Relaxed structures: Fm-3m Cu(111) on Pnma CsPbBr3(010)

12 cells of Cu(111) on 1 of CsPbBr3(010), with [01-1] along [001]; the film is strained by +4.8% and −3.6% in the plane and −0.1% along its normal. The learned potential PET-MAD placed the film on the substrate, for up to three pairs of terminations. DFT then relaxed up to 6 Å on each side of the interface, with the rest of the substrate held and the rest of the film rigid, and the same atoms of each slab alone.

The interface (Br24Cs8Cu72Pb8), relaxed in r2SCAN+rVV10:
112
Lattice="7.9385 0 0 0 8.429 0 0 0 48" pbc="T T F"
Br 0.334 0.029 7.283
Br 3.622 4.257 7.288
Cs 7.91 3.66 7.57
Cs 4.011 7.874 7.57
Br 5.485 1.664 9.889
Br 6.424 5.88 9.892
Pb 3.96 4.213 10.21
Pb 0.011 8.424 10.207
Br 1.503 2.573 10.68
Br 2.468 6.785 10.679
Cs 3.791 0.582 13.242
Br 4.482 4.184 13.242
Cs 0.179 4.796 13.242
Br 7.426 8.398 13.242
Br 1.507 2.561 15.773
Br 2.463 6.776 15.773
Pb 0 0 16.181
Pb 3.969 4.215 16.181
Br 5.476 1.653 16.589
Br 6.432 5.868 16.589
Br 0.513 0.031 19.12
Cs 7.76 3.633 19.12
Br 3.457 4.245 19.12
Cs 4.148 7.847 19.12
Br 5.476 1.653 21.651
Br 6.432 5.868 21.651
Pb 0 0 22.059
Pb 3.969 4.215 22.059
Br 1.507 2.561 22.468
Br 2.463 6.776 22.468
Cs 3.784 0.68 24.84
Cs 0.172 4.851 24.859
Br 4.5 4.219 24.989
Br 7.368 8.415 24.982
Br 2.435 6.875 27.273
Br 1.452 2.623 27.424
Pb 0.105 0.059 28.054
Pb 3.766 4.354 28.061
Br 5.211 1.482 28.295
Br 6.733 5.523 28.351
Cu 1.738 2.618 30.545
Cu 3.033 0.521 30.642
Cu 5.705 0.517 30.598
Cu 4.36 2.641 30.593
Cu 7.066 2.623 30.64
Cu 0.452 4.732 30.609
Cu 5.698 4.746 30.62
Cu 1.76 6.837 30.607
Cu 7.068 6.863 30.603
Cu 0.454 0.52 30.701
Cu 3.049 4.737 30.674
Cu 4.342 6.845 30.655
Cu 4.393 1.079 32.643
Cu 0.43 3.182 32.619
Cu 3.068 3.174 32.635
Cu 5.707 3.188 32.623
Cu 7.039 5.292 32.645
Cu 5.72 7.4 32.617
Cu 1.758 1.092 32.68
Cu 7.019 1.085 32.66
Cu 1.724 5.3 32.661
Cu 4.4 5.299 32.667
Cu 0.414 7.393 32.661
Cu 3.057 7.404 32.662
Cu 0.413 1.646 34.685
Cu 3.078 1.643 34.7
Cu 5.71 1.654 34.689
Cu 1.742 3.747 34.669
Cu 4.389 3.751 34.684
Cu 7.037 3.752 34.676
Cu 0.413 5.857 34.702
Cu 3.065 5.856 34.686
Cu 5.716 5.866 34.691
Cu 1.74 7.968 34.685
Cu 4.398 7.967 34.681
Cu 7.029 7.967 34.689
Cu 0.42 0.139 36.729
Cu 3.067 0.139 36.729
Cu 5.713 0.139 36.729
Cu 1.744 2.246 36.729
Cu 4.39 2.246 36.729
Cu 7.036 2.246 36.729
Cu 0.42 4.353 36.729
Cu 3.067 4.353 36.729
Cu 5.713 4.353 36.729
Cu 1.744 6.46 36.729
Cu 4.39 6.46 36.729
Cu 7.036 6.46 36.729
Cu 1.744 0.724 38.753
Cu 4.39 0.724 38.753
Cu 7.037 0.724 38.753
Cu 0.421 2.831 38.753
Cu 3.067 2.831 38.753
Cu 5.713 2.831 38.753
Cu 1.744 4.938 38.753
Cu 4.39 4.938 38.753
Cu 7.037 4.938 38.753
Cu 0.421 7.045 38.753
Cu 3.067 7.045 38.753
Cu 5.713 7.045 38.753
Cu 0.422 1.31 40.768
Cu 3.068 1.31 40.768
Cu 5.715 1.31 40.768
Cu 1.745 3.417 40.768
Cu 4.391 3.417 40.768
Cu 7.038 3.417 40.768
Cu 0.422 5.525 40.768
Cu 3.068 5.525 40.768
Cu 5.715 5.525 40.768
Cu 1.745 7.632 40.768
Cu 4.391 7.632 40.768
Cu 7.038 7.632 40.768

The strained slab of Fm-3m Cu(111) alone (Cu72), relaxed in r2SCAN+rVV10:
72
Lattice="7.9385 0 0 0 8.429 0 0 0 24" pbc="T T F"
Cu 0.422 0.51 6.909
Cu 3.069 0.51 6.909
Cu 5.715 0.51 6.91
Cu 1.746 2.617 6.909
Cu 4.392 2.618 6.91
Cu 7.038 2.618 6.91
Cu 0.423 4.725 6.91
Cu 3.069 4.725 6.91
Cu 5.715 4.725 6.91
Cu 1.746 6.832 6.91
Cu 4.392 6.832 6.91
Cu 7.038 6.832 6.909
Cu 1.746 1.093 8.934
Cu 4.392 1.093 8.934
Cu 7.038 1.093 8.934
Cu 0.424 3.2 8.934
Cu 3.069 3.2 8.934
Cu 5.715 3.2 8.934
Cu 1.746 5.308 8.935
Cu 4.392 5.308 8.934
Cu 7.038 5.307 8.934
Cu 0.422 7.415 8.934
Cu 3.069 7.415 8.934
Cu 5.716 7.415 8.934
Cu 0.424 1.657 10.972
Cu 3.069 1.657 10.972
Cu 5.715 1.657 10.972
Cu 1.746 3.765 10.973
Cu 4.392 3.765 10.973
Cu 7.038 3.764 10.972
Cu 0.422 5.872 10.972
Cu 3.069 5.872 10.973
Cu 5.716 5.872 10.972
Cu 1.746 7.979 10.972
Cu 4.393 7.979 10.972
Cu 7.039 7.979 10.973
Cu 0.423 0.152 13.01
Cu 3.069 0.152 13.01
Cu 5.715 0.152 13.01
Cu 1.746 2.26 13.01
Cu 4.392 2.26 13.01
Cu 7.039 2.26 13.01
Cu 0.423 4.367 13.01
Cu 3.069 4.367 13.01
Cu 5.715 4.367 13.01
Cu 1.746 6.474 13.01
Cu 4.392 6.474 13.01
Cu 7.039 6.474 13.01
Cu 1.747 0.737 15.034
Cu 4.393 0.737 15.034
Cu 7.039 0.737 15.034
Cu 0.424 2.844 15.034
Cu 3.07 2.844 15.034
Cu 5.716 2.844 15.034
Cu 1.747 4.952 15.034
Cu 4.393 4.952 15.034
Cu 7.039 4.952 15.034
Cu 0.424 7.059 15.034
Cu 3.07 7.059 15.034
Cu 5.716 7.059 15.034
Cu 0.425 1.324 17.049
Cu 3.071 1.324 17.049
Cu 5.717 1.324 17.049
Cu 1.748 3.431 17.049
Cu 4.394 3.431 17.049
Cu 7.04 3.431 17.049
Cu 0.425 5.538 17.049
Cu 3.071 5.538 17.049
Cu 5.717 5.538 17.049
Cu 1.748 7.646 17.049
Cu 4.394 7.646 17.049
Cu 7.04 7.646 17.049

The interface (Br24Cs8Cu72Pb8), relaxed in r2SCAN+rVV10:
112
Lattice="7.9385 0 0 0 8.429 0 0 0 48" pbc="T T F"
Br 1.505 2.503 7.233
Br 2.477 6.724 7.233
Pb 3.928 4.142 7.455
Pb 0.044 8.354 7.455
Br 5.606 1.722 8.014
Br 6.309 5.936 8.021
Br 0.515 0.004 10.281
Cs 7.768 3.653 10.332
Br 3.457 4.221 10.285
Cs 4.153 7.87 10.331
Br 5.476 1.653 12.878
Br 6.432 5.868 12.878
Pb 0 0 13.286
Pb 3.969 4.215 13.286
Br 1.507 2.561 13.694
Br 2.463 6.776 13.694
Cs 3.791 0.582 16.225
Br 4.482 4.184 16.225
Cs 0.179 4.796 16.225
Br 7.426 8.398 16.225
Br 1.507 2.561 18.756
Br 2.463 6.776 18.756
Pb 0 0 19.165
Pb 3.969 4.215 19.165
Br 5.476 1.653 19.573
Br 6.432 5.868 19.573
Br 0.513 0.031 22.104
Cs 7.76 3.633 22.104
Br 3.457 4.245 22.104
Cs 4.148 7.847 22.104
Br 5.596 1.746 24.517
Br 6.311 5.96 24.519
Pb 3.986 4.206 25.059
Pb 7.924 8.422 25.059
Br 1.628 2.426 25.253
Br 2.346 6.638 25.252
Cs 3.945 0.431 27.462
Cs 0.029 4.65 27.463
Br 4.273 4.186 28.063
Br 7.636 8.4 28.062
Cu 7.36 1.148 30.632
Cu 3.386 3.248 30.637
Cu 4.729 5.363 30.637
Cu 0.763 7.462 30.648
Cu 2.097 1.145 30.717
Cu 0.756 3.244 30.72
Cu 6.052 3.24 30.702
Cu 2.046 5.36 30.713
Cu 3.388 7.459 30.722
Cu 6.034 7.455 30.692
Cu 4.705 1.131 30.756
Cu 7.378 5.344 30.758
Cu 0.741 0.579 32.698
Cu 6.061 0.573 32.715
Cu 2.097 2.686 32.712
Cu 4.707 2.686 32.715
Cu 7.359 2.677 32.713
Cu 3.405 4.794 32.696
Cu 6.025 4.786 32.719
Cu 2.051 6.899 32.715
Cu 4.729 6.893 32.71
Cu 7.375 6.9 32.717
Cu 3.39 0.561 32.757
Cu 0.758 4.776 32.756
Cu 0.754 2.126 34.744
Cu 3.395 6.34 34.744
Cu 2.059 0.014 34.763
Cu 4.731 0.011 34.76
Cu 7.37 0.016 34.759
Cu 3.397 2.118 34.763
Cu 6.039 2.12 34.754
Cu 2.088 4.229 34.763
Cu 4.715 4.23 34.759
Cu 7.356 4.225 34.761
Cu 0.749 6.332 34.763
Cu 6.045 6.335 34.755
Cu 2.074 1.512 36.799
Cu 4.72 1.512 36.799
Cu 7.366 1.512 36.799
Cu 0.75 3.619 36.799
Cu 3.397 3.619 36.799
Cu 6.043 3.619 36.799
Cu 2.074 5.726 36.799
Cu 4.72 5.726 36.799
Cu 7.366 5.726 36.799
Cu 0.75 7.833 36.799
Cu 3.397 7.833 36.799
Cu 6.043 7.833 36.799
Cu 0.751 0.927 38.824
Cu 3.397 0.927 38.824
Cu 6.043 0.927 38.824
Cu 2.074 3.034 38.824
Cu 4.72 3.034 38.824
Cu 7.367 3.034 38.824
Cu 0.751 5.141 38.824
Cu 3.397 5.141 38.824
Cu 6.043 5.141 38.824
Cu 2.074 7.248 38.824
Cu 4.72 7.248 38.824
Cu 7.367 7.248 38.824
Cu 2.075 0.34 40.839
Cu 4.721 0.34 40.839
Cu 7.368 0.34 40.839
Cu 0.752 2.447 40.839
Cu 3.398 2.447 40.839
Cu 6.045 2.447 40.839
Cu 2.075 4.554 40.839
Cu 4.721 4.554 40.839
Cu 7.368 4.554 40.839
Cu 0.752 6.662 40.839
Cu 3.398 6.662 40.839
Cu 6.045 6.662 40.839
